Relaxed structures from a DFT study of Sb on Ga's site in free-standing monolayer GaSe

They can include metastable forms and reference structures, such as a clean host or a free molecule. Learned potentials proposed many of the starting structures, and made any amorphous part.

A slab (Ga71SbSe72, charge -2), relaxed in HSE06:
144
Lattice="22.6561 0 0 -11.328 19.6207 0 0 0 21" pbc="T T F"
Se -9.258 18.403 7.551
Se -7.52 15.209 7.849
Se 9.409 18.479 7.821
Se -0.021 2.225 7.898
Se 7.541 2.181 7.911
Se 11.349 2.176 7.933
Se 5.647 5.44 7.907
Se 9.443 5.437 7.908
Se 13.237 5.429 7.936
Se -3.759 8.697 7.928
Se 3.766 8.73 7.899
Se 7.543 8.705 7.898
Se 11.332 8.696 7.898
Se 15.12 8.688 7.922
Se -5.649 11.963 7.888
Se -1.879 11.981 7.914
Se 1.89 11.995 7.921
Se 5.655 11.994 7.888
Se 9.432 11.97 7.877
Se 13.217 11.965 7.876
Se -3.754 15.251 7.879
Se 0.018 15.267 7.916
Se 3.794 15.277 7.934
Se 11.281 15.251 7.92
Se -5.634 18.534 7.873
Se -1.865 18.535 7.907
Se 1.927 18.536 7.938
Se 3.707 2.199 7.981
Se 15.156 2.175 7.978
Se 17.022 5.408 7.975
Se 1.872 5.47 7.974
Se -0.006 8.708 7.95
Se 7.564 15.266 7.977
Se -1.868 5.383 8.113
Se 5.742 18.556 8.053
Se 18.969 2.161 8.17
Ga -11.14 19.472 8.705
Ga -9.421 16.361 8.931
Ga 5.652 9.814 9.045
Ga 9.435 9.798 9.039
Ga 13.221 9.793 9.045
Ga -3.772 13.076 9.043
Ga 11.322 13.06 9.034
Ga 15.111 13.055 9.026
Ga -5.656 16.351 9.008
Ga -7.616 19.581 8.998
Ga 5.631 3.26 9.074
Ga 9.434 3.257 9.064
Ga 13.247 3.251 9.098
Ga -3.769 6.535 9.141
Ga 7.533 6.52 9.053
Ga 11.333 6.52 9.062
Ga 15.132 6.51 9.094
Ga 3.766 6.553 9.09
Ga -5.645 9.794 9.063
Ga -1.883 9.803 9.09
Ga 1.886 9.806 9.079
Ga 0.003 13.084 9.065
Ga 3.784 13.088 9.067
Ga 7.549 13.062 9.058
Ga -1.882 16.353 9.05
Ga 1.906 16.355 9.084
Ga 5.679 16.351 9.137
Ga -3.775 19.615 9.052
Ga 0.022 19.611 9.075
Ga 3.81 19.618 9.136
Ga 1.806 3.28 9.22
Ga 17.03 3.251 9.194
Ga 0.019 6.548 9.186
Ga 9.441 16.411 9.154
Ga 7.7 19.569 9.269
Ga -1.767 3.197 9.365
Sb 0.252 0.492 11.179
Ga 13.17 16.38 11.394
Ga 5.611 3.263 11.526
Ga 9.423 3.256 11.52
Ga 7.527 6.519 11.508
Ga 11.326 6.525 11.516
Ga 3.734 6.566 11.541
Ga -5.669 9.836 11.518
Ga -1.887 9.823 11.547
Ga 1.888 9.819 11.539
Ga 5.649 9.818 11.499
Ga 9.433 9.8 11.495
Ga 13.215 9.804 11.501
Ga -3.786 13.091 11.499
Ga -0.007 13.092 11.52
Ga 3.777 13.086 11.526
Ga 7.53 13.054 11.505
Ga 11.311 13.069 11.484
Ga 15.084 13.092 11.479
Ga -5.675 16.359 11.463
Ga -1.902 16.357 11.508
Ga 1.887 16.352 11.542
Ga -7.644 19.586 11.458
Ga -3.802 19.616 11.507
Ga -0.005 19.61 11.531
Ga 17.038 3.247 11.644
Ga 13.234 3.253 11.555
Ga 0.054 6.546 11.643
Ga 15.122 6.521 11.551
Ga -3.789 6.598 11.584
Ga 5.668 16.346 11.591
Ga 9.4 16.472 11.642
Ga 3.78 19.606 11.586
Ga 1.656 2.97 11.672
Ga 7.732 19.511 11.753
Ga -1.727 3.27 11.878
Se 7.546 8.712 12.64
Se 11.325 8.713 12.65
Se 9.437 11.968 12.649
Se 13.21 11.985 12.638
Se 11.348 15.242 12.595
Se -7.589 15.287 12.579
Se -3.798 15.268 12.641
Se -9.53 18.509 12.59
Se -5.683 18.51 12.622
Se 3.77 2.107 12.657
Se 7.533 2.173 12.661
Se 11.315 2.174 12.676
Se 15.092 2.172 12.744
Se 5.654 5.449 12.667
Se 9.433 5.444 12.66
Se 13.207 5.449 12.685
Se 1.953 5.512 12.722
Se 16.988 5.469 12.745
Se 15.099 8.729 12.663
Se -3.805 8.796 12.71
Se 0.001 8.785 12.719
Se 3.795 8.764 12.68
Se -5.688 12.024 12.65
Se -1.904 12.022 12.669
Se 1.881 12.012 12.671
Se 5.654 11.973 12.67
Se 3.752 15.245 12.703
Se 7.534 15.174 12.676
Se -0.021 15.269 12.67
Se -1.909 18.53 12.663
Se 1.857 18.523 12.705
Se 5.625 18.516 12.73
Se 18.9 2.152 12.795
Se -1.936 5.599 12.76
Se 9.231 18.3 13.137
Se 0.01 2.825 13.449

A slab (Ga71SbSe72, charge +2), relaxed in rev-vdW-DF2:
144
Lattice="22.7553 0 0 -11.3777 19.7067 0 0 0 21" pbc="T T F"
Se 3.824 2.208 8.062
Se 7.6 2.194 8.103
Se 11.378 2.191 8.107
Se 15.156 2.193 8.105
Se 18.932 2.208 8.067
Se 0 2.31 8.062
Se -1.904 5.496 8.096
Se 1.905 5.496 8.098
Se 5.699 5.486 8.105
Se 9.485 5.477 8.107
Se 13.271 5.476 8.108
Se 17.057 5.485 8.105
Se -3.795 8.764 8.108
Se 0.001 8.764 8.107
Se 3.796 8.765 8.109
Se 7.586 8.758 8.108
Se 11.378 8.754 8.106
Se 15.17 8.758 8.107
Se -5.685 12.037 8.105
Se -1.895 12.043 8.108
Se 1.896 12.043 8.11
Se 5.685 12.037 8.108
Se 9.477 12.029 8.103
Se 13.278 12.028 8.101
Se -7.571 15.309 8.091
Se -3.787 15.325 8.102
Se 0.001 15.326 8.108
Se 3.789 15.325 8.107
Se 7.57 15.31 8.095
Se 11.377 15.292 8.062
Se -9.378 18.553 8.058
Se -5.666 18.609 8.093
Se -1.889 18.612 8.105
Se 1.89 18.611 8.108
Se 5.666 18.609 8.095
Se 9.378 18.553 8.061
Ga 0 0 8.663
Ga 3.873 0.05 9.254
Ga 7.614 0.01 9.286
Ga 11.378 0.007 9.294
Ga 15.142 0.01 9.289
Ga 18.882 0.049 9.258
Ga 1.98 3.329 9.257
Ga 5.73 3.308 9.281
Ga 9.496 3.296 9.293
Ga 13.26 3.295 9.294
Ga 17.025 3.309 9.283
Ga 20.777 3.331 9.259
Ga -0.001 6.588 9.285
Ga 3.816 6.59 9.29
Ga 7.602 6.576 9.294
Ga 11.378 6.569 9.295
Ga 15.154 6.576 9.294
Ga 18.941 6.589 9.29
Ga 9.484 9.836 9.293
Ga 13.272 9.836 9.292
Ga -1.898 9.859 9.293
Ga 1.899 9.859 9.294
Ga 5.695 9.85 9.296
Ga 17.061 9.85 9.293
Ga -3.789 13.133 9.29
Ga 0 13.138 9.293
Ga 3.789 13.133 9.293
Ga 7.579 13.108 9.288
Ga 11.378 13.091 9.279
Ga 15.177 13.109 9.284
Ga 9.484 16.328 9.255
Ga 13.272 16.328 9.253
Ga -5.672 16.413 9.278
Ga -1.89 16.422 9.29
Ga 1.89 16.422 9.292
Ga 5.673 16.413 9.283
Sb 0.001 0 11.599
Ga 7.614 0.012 11.747
Ga 3.894 0.054 11.71
Ga 18.861 0.053 11.713
Ga 1.994 3.345 11.713
Ga 5.73 3.308 11.744
Ga 17.024 3.309 11.746
Ga 20.763 3.347 11.714
Ga 0 6.588 11.741
Ga -3.79 13.134 11.749
Ga 7.582 13.107 11.749
Ga 11.378 13.09 11.742
Ga 15.174 13.107 11.746
Ga 9.477 16.307 11.711
Ga 13.279 16.307 11.708
Ga -5.673 16.413 11.735
Ga -1.891 16.423 11.75
Ga 5.673 16.414 11.74
Ga 11.378 0.007 11.754
Ga 15.142 0.012 11.751
Ga 9.496 3.295 11.753
Ga 13.26 3.295 11.754
Ga 3.818 6.588 11.751
Ga 7.602 6.576 11.754
Ga 11.378 6.569 11.755
Ga 15.155 6.576 11.754
Ga 18.939 6.587 11.751
Ga 5.695 9.85 11.756
Ga 9.484 9.836 11.753
Ga 13.272 9.836 11.752
Ga 17.06 9.85 11.754
Ga -1.898 9.858 11.752
Ga 1.899 9.858 11.754
Ga 0 13.138 11.753
Ga 3.79 13.133 11.753
Ga 1.891 16.422 11.752
Se 0 2.241 12.894
Se 3.809 2.198 12.933
Se 7.592 2.193 12.934
Se 11.378 2.191 12.942
Se 15.163 2.193 12.937
Se 18.947 2.199 12.933
Se -1.895 5.477 12.931
Se 1.896 5.476 12.929
Se 5.696 5.478 12.936
Se 9.484 5.476 12.942
Se 13.272 5.476 12.942
Se 17.059 5.479 12.937
Se -3.793 8.76 12.939
Se 0 8.755 12.935
Se 3.793 8.76 12.941
Se 7.587 8.758 12.942
Se 11.378 8.756 12.941
Se 15.169 8.759 12.941
Se -5.688 12.043 12.936
Se -1.897 12.044 12.936
Se 1.897 12.043 12.938
Se 5.689 12.043 12.94
Se 9.482 12.035 12.935
Se 13.275 12.036 12.933
Se -7.583 15.328 12.925
Se -3.796 15.33 12.93
Se 0 15.328 12.936
Se 3.796 15.33 12.934
Se 7.584 15.327 12.928
Se 11.379 15.31 12.93
Se -9.436 18.585 12.891
Se -5.688 18.61 12.924
Se -1.895 18.612 12.937
Se 1.895 18.612 12.939
Se 5.688 18.61 12.93
Se 9.437 18.586 12.893

A slab (Ga71SbSe72, charge +1, net moment 1 μB), relaxed in rev-vdW-DF2:
144
Lattice="22.7553 0 0 -11.3777 19.7067 0 0 0 21" pbc="T T F"
Se 11.378 15.299 7.934
Se -9.396 18.56 7.906
Se 9.392 18.558 7.897
Se -0.001 2.203 8.043
Se 3.775 2.208 8.04
Se 7.579 2.193 8.004
Se 11.376 2.19 7.997
Se 15.174 2.193 8.001
Se 18.978 2.21 8.033
Se 5.684 5.468 8.004
Se 9.478 5.467 7.992
Se 13.275 5.468 7.99
Se 17.069 5.47 8
Se 0 8.749 8.007
Se 3.785 8.749 7.993
Se 7.579 8.745 7.984
Se 11.377 8.743 7.975
Se 15.175 8.746 7.981
Se -3.785 8.75 7.99
Se -5.677 12.028 7.971
Se -1.892 12.038 7.988
Se 1.893 12.038 7.989
Se 5.678 12.027 7.973
Se 9.476 12.022 7.961
Se 13.279 12.022 7.96
Se -7.562 15.299 7.955
Se -3.785 15.325 7.979
Se 0 15.329 7.986
Se 3.785 15.325 7.979
Se 7.562 15.298 7.955
Se -5.677 18.615 7.99
Se -1.894 18.615 7.992
Se 1.893 18.615 7.991
Se 5.675 18.615 7.986
Se -1.889 5.458 8.051
Se 1.888 5.455 8.055
Ga 11.372 19.595 8.888
Ga 7.578 13.108 9.144
Ga 11.378 13.101 9.132
Ga 15.178 13.107 9.143
Ga 5.679 16.413 9.15
Ga 9.47 16.37 9.096
Ga 13.286 16.369 9.099
Ga 3.819 0.005 9.159
Ga 7.6 0.005 9.178
Ga 11.377 0.003 9.176
Ga 15.155 0.006 9.176
Ga 18.935 0.006 9.15
Ga 5.702 3.294 9.2
Ga 9.484 3.286 9.18
Ga 13.27 3.287 9.178
Ga 17.051 3.296 9.195
Ga 0 6.582 9.216
Ga 3.804 6.576 9.193
Ga 7.588 6.564 9.176
Ga 11.377 6.561 9.168
Ga 15.166 6.565 9.173
Ga 18.95 6.577 9.189
Ga 5.687 9.843 9.164
Ga 9.481 9.834 9.154
Ga 13.273 9.834 9.153
Ga 17.068 9.844 9.162
Ga -1.897 9.854 9.178
Ga 1.897 9.854 9.179
Ga -3.79 13.132 9.16
Ga 0 13.139 9.168
Ga 3.791 13.132 9.161
Ga -5.679 16.412 9.152
Ga -1.892 16.423 9.168
Ga 1.893 16.423 9.167
Ga 1.898 3.286 9.257
Ga 20.854 3.288 9.252
Ga 3.853 0.024 11.618
Ga 7.604 0.008 11.637
Ga 11.379 0.004 11.635
Ga 15.154 0.01 11.635
Ga 18.906 0.03 11.609
Ga 9.485 3.288 11.639
Ga 13.269 3.288 11.637
Ga 3.822 6.613 11.649
Ga 7.593 6.568 11.635
Ga 11.377 6.564 11.627
Ga 15.161 6.569 11.633
Ga 18.932 6.614 11.645
Ga 9.483 9.837 11.613
Ga 13.271 9.837 11.612
Ga -1.902 9.87 11.637
Ga 1.902 9.871 11.638
Ga 5.697 9.861 11.623
Ga 17.059 9.86 11.62
Ga -3.794 13.14 11.619
Ga 0.001 13.146 11.626
Ga 3.796 13.141 11.619
Ga 7.584 13.113 11.603
Ga 11.378 13.095 11.591
Ga 15.174 13.109 11.602
Ga 9.48 16.334 11.551
Ga 13.281 16.327 11.554
Ga -5.681 16.412 11.609
Ga -1.893 16.426 11.626
Ga 1.896 16.426 11.626
Ga 5.684 16.415 11.607
Sb 0.016 0.123 11.687
Ga 5.703 3.3 11.658
Ga 17.049 3.302 11.653
Ga -1.914 3.368 11.719
Ga 1.908 3.366 11.725
Ga -0.001 6.613 11.671
Se 3.794 2.183 12.841
Se 7.59 2.189 12.829
Se 11.378 2.189 12.819
Se 15.165 2.19 12.826
Se 18.956 2.186 12.836
Se 5.697 5.485 12.834
Se 9.485 5.475 12.817
Se 13.27 5.476 12.816
Se 17.057 5.486 12.83
Se -3.807 8.793 12.823
Se 0 8.798 12.835
Se 3.807 8.793 12.825
Se 7.589 8.762 12.805
Se 11.378 8.756 12.801
Se 15.167 8.762 12.803
Se -5.693 12.048 12.801
Se 9.484 12.034 12.787
Se 13.272 12.034 12.786
Se -1.9 12.06 12.809
Se 1.901 12.061 12.809
Se 5.695 12.051 12.801
Se -7.587 15.311 12.779
Se -3.797 15.33 12.801
Se 0.001 15.334 12.808
Se 3.801 15.333 12.8
Se 7.592 15.318 12.777
Se 11.378 15.304 12.764
Se -9.397 18.507 12.826
Se 9.414 18.526 12.812
Se -5.683 18.601 12.807
Se -1.893 18.61 12.817
Se 1.897 18.611 12.816
Se 5.69 18.604 12.803
Se -1.928 5.554 12.852
Se 1.926 5.554 12.855
Se -0.007 2.53 13.103

A slab (Ga71SbSe72), relaxed in rev-vdW-DF2:
144
Lattice="22.7553 0 0 -11.3777 19.7067 0 0 0 21" pbc="T T F"
Se 0 2.327 7.644
Se -9.357 18.539 7.642
Se 3.823 2.205 7.751
Se 7.62 2.196 7.801
Se -1.914 5.482 7.846
Se 1.917 5.537 7.78
Se 5.712 5.501 7.801
Se 9.503 5.488 7.839
Se -0.003 8.777 7.834
Se 3.809 8.795 7.83
Se -7.585 15.307 7.848
Se -3.776 15.314 7.835
Se -5.622 18.597 7.781
Se -1.856 18.607 7.829
Se 11.407 2.19 7.854
Se 15.193 2.182 7.897
Se 13.287 5.474 7.872
Se 17.07 5.45 7.89
Se -3.801 8.756 7.864
Se 7.601 8.785 7.856
Se 11.383 8.772 7.874
Se 15.168 8.758 7.881
Se -5.695 12.037 7.866
Se -1.895 12.043 7.854
Se 1.909 12.06 7.867
Se 5.705 12.079 7.88
Se 9.487 12.068 7.899
Se 13.255 12.059 7.893
Se 0.022 15.329 7.866
Se 3.827 15.346 7.92
Se 1.935 18.607 7.879
Se 18.961 2.109 7.994
Se 7.637 15.392 8.049
Se 11.308 15.367 7.997
Se 5.771 18.624 8.046
Se 9.557 18.655 8.019
Ga 0.278 0.155 8.81
Ga 1.905 3.32 8.882
Ga -7.548 19.694 8.883
Ga 7.622 0.006 8.983
Ga -1.872 3.285 9.002
Ga 5.715 3.299 8.955
Ga 9.501 3.293 9.009
Ga 0.005 6.581 8.99
Ga 3.816 6.597 8.983
Ga 7.602 6.583 9.009
Ga 11.389 6.576 9.041
Ga 18.956 6.571 9.049
Ga -1.899 9.855 9.031
Ga 1.902 9.861 9.02
Ga 5.7 9.877 9.033
Ga -3.791 13.134 9.032
Ga 0.002 13.138 9.04
Ga -9.467 16.443 9.004
Ga -5.675 16.419 8.991
Ga -1.886 16.423 9.02
Ga 0.026 19.704 9.031
Ga 15.18 0.006 9.104
Ga 13.292 3.284 9.055
Ga 17.068 3.275 9.105
Ga 15.176 6.565 9.059
Ga -5.69 9.852 9.052
Ga 9.489 9.87 9.058
Ga 13.273 9.861 9.061
Ga 3.801 13.147 9.071
Ga 7.595 13.143 9.107
Ga 11.37 13.146 9.108
Ga 15.17 13.131 9.052
Ga 1.909 16.425 9.07
Ga 5.688 16.422 9.181
Ga 9.5 16.519 9.304
Ga 7.678 19.673 9.302
Ga 3.825 0.022 11.342
Ga 1.931 3.301 11.341
Ga 7.591 0.009 11.44
Ga 5.711 3.298 11.411
Ga 0.004 6.567 11.447
Ga 3.803 6.57 11.44
Ga -5.688 16.426 11.448
Sb 11.19 19.598 11.448
Ga 9.487 3.291 11.467
Ga 13.278 3.286 11.514
Ga 20.831 3.291 11.467
Ga 7.593 6.572 11.467
Ga 11.382 6.572 11.499
Ga 15.173 6.566 11.518
Ga 18.952 6.566 11.507
Ga -1.903 9.847 11.489
Ga 1.89 9.841 11.478
Ga 5.675 9.836 11.49
Ga 9.484 9.857 11.516
Ga 13.272 9.858 11.52
Ga 17.063 9.852 11.51
Ga -3.801 13.135 11.49
Ga -0.015 13.129 11.497
Ga 3.773 13.119 11.531
Ga 15.162 13.131 11.51
Ga -1.91 16.423 11.478
Ga 1.871 16.415 11.53
Ga 13.267 16.395 11.47
Ga -0.022 19.704 11.488
Ga 17.061 3.266 11.561
Ga 7.547 13.085 11.556
Ga 11.359 13.144 11.563
Ga 5.639 16.394 11.634
Ga 3.728 19.7 11.553
Ga 9.372 16.498 11.802
Ga 7.594 19.574 11.801
Se 3.794 2.191 12.546
Se 0.059 2.244 12.621
Se 7.576 2.195 12.621
Se 1.906 5.449 12.593
Se 5.688 5.464 12.621
Se -9.405 18.638 12.622
Se -5.706 18.632 12.593
Se 11.362 2.19 12.665
Se 15.147 2.193 12.729
Se 18.989 2.207 12.733
Se -1.876 5.468 12.651
Se 9.476 5.471 12.658
Se 13.268 5.477 12.689
Se 17.068 5.478 12.708
Se -0.003 8.738 12.652
Se 3.779 8.729 12.654
Se 7.577 8.745 12.667
Se -3.79 8.756 12.683
Se 11.377 8.752 12.691
Se 15.171 8.759 12.692
Se -5.69 12.047 12.684
Se -1.911 12.034 12.672
Se 1.867 12.014 12.68
Se 5.646 11.984 12.714
Se 9.473 12.023 12.733
Se 13.278 12.044 12.711
Se -7.579 15.349 12.655
Se -3.811 15.335 12.653
Se -0.039 15.316 12.679
Se 3.72 15.286 12.75
Se 11.406 15.343 12.736
Se -1.929 18.615 12.653
Se 1.823 18.604 12.711
Se 7.497 15.206 12.793
Se 5.538 18.597 12.792
Se 9.01 18.341 13.358

A slab (Ga71SbSe72, charge -1, net moment 1 μB), relaxed in rev-vdW-DF2:
144
Lattice="22.7553 0 0 -11.3777 19.7067 0 0 0 21" pbc="T T F"
Se 0.011 2.377 7.589
Se -9.35 18.553 7.68
Se 3.823 2.189 7.83
Se 1.921 5.536 7.833
Se 5.713 5.498 7.849
Se 7.619 2.194 7.851
Se 11.407 2.189 7.902
Se 15.197 2.181 7.938
Se -1.912 5.478 7.895
Se 9.504 5.487 7.888
Se 13.289 5.475 7.918
Se 17.075 5.452 7.93
Se -3.801 8.759 7.912
Se -0.003 8.778 7.879
Se 3.809 8.793 7.877
Se 7.602 8.786 7.905
Se 11.386 8.776 7.922
Se 15.17 8.763 7.929
Se -5.699 12.048 7.918
Se -1.899 12.046 7.906
Se 1.905 12.058 7.913
Se 5.702 12.075 7.923
Se 9.491 12.074 7.947
Se 13.257 12.068 7.942
Se -7.602 15.332 7.933
Se -3.786 15.321 7.895
Se 0.015 15.329 7.916
Se -5.64 18.605 7.866
Se -1.866 18.606 7.88
Se 1.924 18.606 7.922
Se 18.976 2.109 8.039
Se 3.819 15.341 7.961
Se 9.514 18.623 7.979
Se 7.632 15.385 8.089
Se 11.325 15.382 8.064
Se 5.747 18.617 8.058
Ga 0.228 0.19 8.766
Ga 1.885 3.304 8.929
Ga 7.614 0.005 9.046
Ga -1.828 3.248 9.049
Ga 5.711 3.295 9.011
Ga 0.002 6.576 9.036
Ga 3.814 6.593 9.032
Ga -7.578 19.684 9.005
Ga 9.498 3.288 9.056
Ga 13.298 3.28 9.097
Ga 17.083 3.27 9.143
Ga -3.788 6.566 9.094
Ga 7.598 6.581 9.056
Ga 11.391 6.578 9.085
Ga 15.184 6.565 9.101
Ga -5.687 9.861 9.098
Ga -1.898 9.854 9.077
Ga 1.9 9.858 9.066
Ga 5.696 9.877 9.078
Ga 9.491 9.879 9.103
Ga 13.276 9.873 9.107
Ga -7.59 13.15 9.112
Ga -3.796 13.141 9.086
Ga 0 13.138 9.087
Ga 3.8 13.146 9.114
Ga 7.592 13.148 9.15
Ga -5.683 16.426 9.07
Ga -1.893 16.424 9.074
Ga 1.907 16.424 9.113
Ga -9.481 16.5 9.116
Ga 0.019 19.7 9.078
Ga 3.806 19.703 9.14
Ga 11.374 13.162 9.161
Ga 5.687 16.43 9.213
Ga 9.503 16.541 9.34
Ga 7.692 19.659 9.324
Sb 10.903 19.651 11.273
Ga 1.896 3.255 11.394
Ga 7.582 0 11.5
Ga -1.849 3.237 11.515
Ga 5.704 3.285 11.464
Ga 9.485 3.285 11.514
Ga 0 6.558 11.492
Ga 3.796 6.557 11.487
Ga 7.588 6.57 11.514
Ga 11.385 6.574 11.542
Ga -1.899 9.843 11.536
Ga 1.889 9.837 11.523
Ga 5.671 9.836 11.535
Ga -3.801 13.139 11.544
Ga -0.013 13.128 11.544
Ga -5.695 16.433 11.527
Ga -1.911 16.422 11.533
Ga -7.645 19.671 11.474
Ga -0.021 19.698 11.534
Ga 13.287 3.281 11.555
Ga 17.079 3.261 11.596
Ga 15.182 6.565 11.56
Ga 18.968 6.556 11.55
Ga -5.686 9.857 11.555
Ga 9.485 9.867 11.561
Ga 13.275 9.87 11.566
Ga 3.776 13.121 11.573
Ga 7.546 13.094 11.598
Ga -7.593 13.154 11.567
Ga 11.364 13.167 11.615
Ga 1.876 16.415 11.573
Ga -9.488 16.526 11.588
Ga 3.743 19.689 11.59
Ga 5.647 16.409 11.668
Ga 9.398 16.523 11.842
Ga 7.642 19.582 11.817
Se 3.794 2.195 12.589
Se 1.901 5.433 12.625
Se 0.076 2.176 12.678
Se 7.581 2.195 12.674
Se 11.368 2.19 12.706
Se -1.873 5.463 12.688
Se 5.689 5.462 12.669
Se 9.479 5.472 12.699
Se 13.273 5.476 12.728
Se 17.073 5.475 12.747
Se 0 8.736 12.697
Se 3.777 8.723 12.697
Se 7.578 8.747 12.708
Se -3.788 8.752 12.724
Se 11.379 8.755 12.731
Se 15.173 8.76 12.732
Se -5.688 12.045 12.732
Se -1.907 12.031 12.718
Se 1.87 12.013 12.722
Se -7.583 15.348 12.714
Se -3.802 15.331 12.713
Se -0.033 15.315 12.724
Se -5.697 18.638 12.659
Se -1.921 18.615 12.704
Se 15.157 2.189 12.762
Se 19.006 2.206 12.752
Se 5.645 11.984 12.756
Se 9.473 12.029 12.774
Se 13.279 12.048 12.76
Se 7.5 15.215 12.821
Se 3.727 15.288 12.785
Se 11.407 15.354 12.783
Se 1.829 18.605 12.751
Se 5.546 18.599 12.829
Se -9.434 18.658 12.777
Se 9.016 18.343 13.411

A slab (Ga71SbSe72, charge -2), relaxed in rev-vdW-DF2:
144
Lattice="22.7553 0 0 -11.3777 19.7067 0 0 0 21" pbc="T T F"
Se -9.293 18.494 7.524
Se 9.474 12.029 7.848
Se 13.275 12.023 7.849
Se -7.554 15.281 7.822
Se -5.656 18.619 7.846
Se 9.438 18.566 7.782
Se -0.018 2.237 7.862
Se 3.733 2.209 7.93
Se 7.58 2.193 7.879
Se 11.401 2.188 7.905
Se 15.222 2.188 7.948
Se 17.094 5.436 7.942
Se 1.881 5.517 7.915
Se 5.674 5.467 7.869
Se 9.486 5.465 7.878
Se 13.294 5.457 7.907
Se -3.776 8.74 7.897
Se 7.577 8.749 7.868
Se 11.382 8.74 7.87
Se 15.186 8.732 7.895
Se -0.008 8.755 7.914
Se 3.786 8.776 7.865
Se -5.674 12.02 7.862
Se -1.888 12.038 7.886
Se 1.899 12.052 7.892
Se 5.682 12.052 7.861
Se -3.768 15.32 7.852
Se 0.018 15.338 7.89
Se 3.81 15.347 7.906
Se 7.595 15.336 7.947
Se 11.331 15.325 7.888
Se -1.871 18.619 7.88
Se 1.935 18.621 7.911
Se 5.764 18.642 8.023
Se 19.052 2.176 8.139
Se -1.878 5.407 8.079
Ga -11.196 19.559 8.731
Ga -9.463 16.446 8.922
Ga 7.59 -0.001 9.048
Ga 7.565 6.552 9.045
Ga 9.476 9.847 9.036
Ga 13.279 9.842 9.043
Ga 5.677 9.863 9.041
Ga -3.788 13.137 9.042
Ga 11.372 13.126 9.029
Ga 15.177 13.119 9.025
Ga -5.679 16.425 9.004
Ga -1.89 16.427 9.05
Ga -7.643 19.677 8.988
Ga 15.204 0.003 9.135
Ga 5.655 3.276 9.059
Ga 9.477 3.276 9.059
Ga 13.305 3.27 9.095
Ga 15.198 6.544 9.091
Ga -3.786 6.566 9.133
Ga 3.783 6.585 9.076
Ga 11.382 6.554 9.059
Ga -5.669 9.841 9.061
Ga -1.891 9.85 9.085
Ga 1.895 9.852 9.071
Ga 0.004 13.144 9.063
Ga 3.801 13.148 9.064
Ga 7.583 13.124 9.057
Ga 1.914 16.43 9.082
Ga 5.703 16.427 9.132
Ga 9.481 16.494 9.141
Ga 0.024 19.701 9.074
Ga 1.825 3.322 9.196
Ga 17.105 3.27 9.187
Ga 0.021 6.583 9.167
Ga 7.732 19.658 9.259
Ga -1.766 3.21 9.352
Sb 0.191 0.503 11.24
Ga 13.227 16.462 11.387
Ga 7.564 0.001 11.505
Ga 5.634 3.28 11.514
Ga 9.465 3.275 11.517
Ga 3.738 6.581 11.532
Ga 7.558 6.55 11.503
Ga 11.374 6.558 11.515
Ga 15.187 6.554 11.55
Ga 9.472 9.849 11.494
Ga -5.693 9.883 11.518
Ga -1.893 9.864 11.544
Ga 1.896 9.86 11.533
Ga 5.67 9.86 11.498
Ga 13.272 9.853 11.501
Ga -3.801 13.149 11.5
Ga -0.006 13.15 11.52
Ga 3.793 13.144 11.525
Ga 7.563 13.117 11.506
Ga 11.359 13.132 11.482
Ga 15.149 13.155 11.48
Ga -5.696 16.428 11.461
Ga -1.909 16.431 11.508
Ga 1.897 16.427 11.542
Ga -7.654 19.674 11.456
Ga -0.004 19.699 11.531
Ga 1.657 2.918 11.647
Ga 13.292 3.272 11.554
Ga 17.107 3.267 11.639
Ga -3.806 6.628 11.579
Ga 0.059 6.568 11.626
Ga 5.693 16.419 11.587
Ga 9.448 16.551 11.63
Ga 3.798 19.697 11.586
Ga 7.754 19.603 11.746
Ga -1.746 3.288 11.872
Se 11.399 15.319 12.618
Se -7.625 15.365 12.602
Se -9.562 18.603 12.619
Se -5.703 18.59 12.646
Se 3.793 2.116 12.685
Se 7.565 2.189 12.682
Se 11.365 2.188 12.701
Se 1.95 5.49 12.717
Se 5.675 5.474 12.685
Se 9.471 5.472 12.683
Se 13.264 5.477 12.71
Se -3.821 8.835 12.734
Se 0.003 8.813 12.737
Se 3.807 8.791 12.698
Se 7.577 8.752 12.663
Se 11.372 8.756 12.675
Se 15.165 8.771 12.689
Se 5.679 12.026 12.695
Se 9.479 12.026 12.675
Se 13.265 12.044 12.664
Se -5.714 12.082 12.677
Se -1.91 12.072 12.694
Se 1.89 12.062 12.694
Se -3.813 15.335 12.668
Se -0.019 15.338 12.696
Se 3.771 15.314 12.728
Se 7.576 15.254 12.698
Se -1.916 18.615 12.69
Se 1.867 18.607 12.731
Se 15.157 2.187 12.771
Se 18.977 2.165 12.82
Se 17.062 5.497 12.769
Se -1.941 5.621 12.778
Se 5.653 18.6 12.757
Se 9.287 18.397 13.146
Se -0.01 2.812 13.476
